Relaxed structures from a DFT study of SiCl2 adsorbed on Ru(0001), with a quarter layer of O in hcp hollows (2×2)

They can include metastable forms and reference structures, such as a clean host or a free molecule. Learned potentials proposed many of the starting structures, and made any amorphous part.

A slab (O4Ru64), relaxed in r2SCAN+rVV10 with the first 32 atoms held:
68
Lattice="10.788 0 0 -5.394 9.3427 0 0 0 24" pbc="T T F"
Ru 0 1.557 5
Ru 2.697 1.557 5
Ru 5.394 1.557 5
Ru 8.091 1.557 5
Ru -1.349 3.893 5
Ru 1.349 3.893 5
Ru 4.045 3.893 5
Ru 6.743 3.893 5
Ru -2.697 6.229 5
Ru 0 6.229 5
Ru 2.697 6.229 5
Ru 5.394 6.229 5
Ru -4.045 8.564 5
Ru -1.349 8.564 5
Ru 1.349 8.564 5
Ru 4.045 8.564 5
Ru 1.349 0.779 7.126
Ru 4.045 0.779 7.126
Ru 6.743 0.779 7.126
Ru 9.44 0.779 7.126
Ru 0 3.114 7.126
Ru 2.697 3.114 7.126
Ru 5.394 3.114 7.126
Ru 8.091 3.114 7.126
Ru -1.349 5.45 7.126
Ru 1.349 5.45 7.126
Ru 4.045 5.45 7.126
Ru 6.743 5.45 7.126
Ru -2.697 7.786 7.126
Ru 0 7.786 7.126
Ru 2.697 7.786 7.126
Ru 5.394 7.786 7.126
Ru 0.007 1.551 9.216
Ru 5.408 1.56 9.215
Ru 4.065 3.886 9.24
Ru -2.694 6.225 9.215
Ru 5.404 6.206 9.248
Ru 1.355 8.578 9.241
Ru 4.03 8.579 9.248
Ru 2.696 1.539 9.278
Ru 8.09 1.522 9.276
Ru -1.324 3.902 9.27
Ru 1.339 3.897 9.257
Ru 6.71 3.904 9.27
Ru 0.004 6.216 9.259
Ru 2.705 6.226 9.253
Ru -4.024 8.576 9.264
Ru -1.365 8.568 9.273
Ru 8.084 3.112 11.269
Ru 2.7 3.171 11.272
Ru 1.299 5.424 11.3
Ru 5.321 7.736 11.308
Ru 0.051 7.758 11.271
Ru 1.43 0.733 11.368
Ru 3.973 0.734 11.357
Ru 6.851 0.712 11.363
Ru 9.381 0.783 11.358
Ru 0.005 3.206 11.354
Ru 5.39 3.231 11.362
Ru -1.257 5.405 11.356
Ru 6.711 5.398 11.355
Ru 4.089 5.458 11.384
Ru 2.721 7.801 11.387
Ru -2.7 7.872 11.363
O 0.024 1.575 12.495
O 5.41 1.56 12.453
O -2.669 6.226 12.49
O 4.032 7.002 12.697

A slab (Cl2O4Ru64Si), relaxed in rev-vdW-DF2 with the first 32 atoms held:
71
Lattice="10.8452 0 0 -5.4226 9.3922 0 0 0 28.1484" pbc="T T F"
Ru 0 1.565 5.027
Ru 2.711 1.565 5.027
Ru 5.423 1.565 5.027
Ru 8.134 1.565 5.027
Ru -1.356 3.914 5.027
Ru 1.356 3.914 5.027
Ru 4.066 3.914 5.027
Ru 6.779 3.914 5.027
Ru -2.711 6.262 5.027
Ru 0 6.262 5.027
Ru 2.711 6.262 5.027
Ru 5.423 6.262 5.027
Ru -4.066 8.609 5.027
Ru -1.356 8.609 5.027
Ru 1.356 8.609 5.027
Ru 4.066 8.609 5.027
Ru 1.356 0.783 7.164
Ru 4.066 0.783 7.164
Ru 6.779 0.783 7.164
Ru 9.49 0.783 7.164
Ru 0 3.131 7.164
Ru 2.711 3.131 7.164
Ru 5.423 3.131 7.164
Ru 8.134 3.131 7.164
Ru -1.356 5.479 7.164
Ru 1.356 5.479 7.164
Ru 4.066 5.479 7.164
Ru 6.779 5.479 7.164
Ru -2.711 7.827 7.164
Ru 0 7.827 7.164
Ru 2.711 7.827 7.164
Ru 5.423 7.827 7.164
Ru 8.141 1.53 9.328
Ru 0.005 1.561 9.268
Ru 2.717 1.556 9.345
Ru 5.438 1.566 9.27
Ru -1.328 3.925 9.317
Ru 1.343 3.901 9.287
Ru 4.09 3.909 9.309
Ru 6.756 3.924 9.319
Ru 5.448 6.242 9.291
Ru -2.707 6.255 9.266
Ru -0.021 6.264 9.267
Ru 2.717 6.258 9.277
Ru -4.045 8.626 9.341
Ru -1.367 8.626 9.332
Ru 1.377 8.615 9.323
Ru 4.052 8.623 9.303
Ru 8.136 3.127 11.333
Ru 1.286 5.463 11.332
Ru 0.032 7.806 11.339
Ru 5.418 7.819 11.322
Ru 1.447 0.739 11.439
Ru 4.008 0.739 11.429
Ru 6.879 0.723 11.428
Ru 9.423 0.75 11.424
Ru -0.019 3.203 11.408
Ru 2.72 3.186 11.391
Ru 5.444 3.227 11.414
Ru -1.279 5.429 11.408
Ru 6.73 5.437 11.41
Ru 4.135 5.508 11.356
Ru 2.735 7.809 11.412
Ru -2.699 7.92 11.43
O 5.452 1.569 12.541
O 0.012 1.564 12.559
O -2.694 6.257 12.553
O 3.634 6.548 13.162
Si 2.238 5.681 13.45
Cl 2.866 3.575 13.893
Cl 1.408 6.279 15.235

A slab (Cl2O4Ru64Si), relaxed in vdW-DF2 with the first 32 atoms held:
71
Lattice="11.1785 0 0 -5.5893 9.6809 0 0 0 29.0136" pbc="T T F"
Ru 0 1.613 5.181
Ru 2.795 1.613 5.181
Ru 5.589 1.613 5.181
Ru 8.384 1.613 5.181
Ru -1.398 4.034 5.181
Ru 1.398 4.034 5.181
Ru 4.191 4.034 5.181
Ru 6.987 4.034 5.181
Ru -2.795 6.455 5.181
Ru 0 6.455 5.181
Ru 2.795 6.455 5.181
Ru 5.589 6.455 5.181
Ru -4.191 8.874 5.181
Ru -1.398 8.874 5.181
Ru 1.398 8.874 5.181
Ru 4.191 8.874 5.181
Ru 1.398 0.807 7.384
Ru 4.191 0.807 7.384
Ru 6.987 0.807 7.384
Ru 9.782 0.807 7.384
Ru 0 3.227 7.384
Ru 2.795 3.227 7.384
Ru 5.589 3.227 7.384
Ru 8.384 3.227 7.384
Ru -1.398 5.647 7.384
Ru 1.398 5.647 7.384
Ru 4.191 5.647 7.384
Ru 6.987 5.647 7.384
Ru -2.795 8.068 7.384
Ru 0 8.068 7.384
Ru 2.795 8.068 7.384
Ru 5.589 8.068 7.384
Ru 0.005 1.61 9.544
Ru 5.604 1.614 9.545
Ru -2.79 6.447 9.541
Ru -0.023 6.452 9.549
Ru 2.802 1.603 9.638
Ru 8.391 1.571 9.619
Ru -1.364 4.05 9.607
Ru 1.382 4.024 9.576
Ru 4.219 4.035 9.6
Ru 6.958 4.047 9.607
Ru 2.799 6.447 9.569
Ru 5.615 6.432 9.576
Ru -4.163 8.896 9.628
Ru -1.413 8.894 9.62
Ru 1.425 8.88 9.611
Ru 4.173 8.89 9.588
Ru 8.383 3.221 11.672
Ru 2.8 3.282 11.732
Ru 1.306 5.622 11.702
Ru 4.285 5.669 11.72
Ru 0.034 8.043 11.675
Ru 5.587 8.065 11.656
Ru 7.104 0.728 11.786
Ru 1.505 0.754 11.794
Ru 4.122 0.755 11.783
Ru 9.698 0.757 11.779
Ru -0.02 3.315 11.761
Ru 5.607 3.346 11.77
Ru -1.301 5.589 11.763
Ru 6.92 5.602 11.764
Ru 2.817 8.068 11.762
Ru -2.781 8.175 11.784
O 0.006 1.611 12.892
O 5.627 1.621 12.873
O -2.776 6.44 12.887
O 3.676 6.652 13.576
Si 2.269 5.818 13.888
Cl 2.879 3.695 14.386
Cl 1.398 6.496 15.657
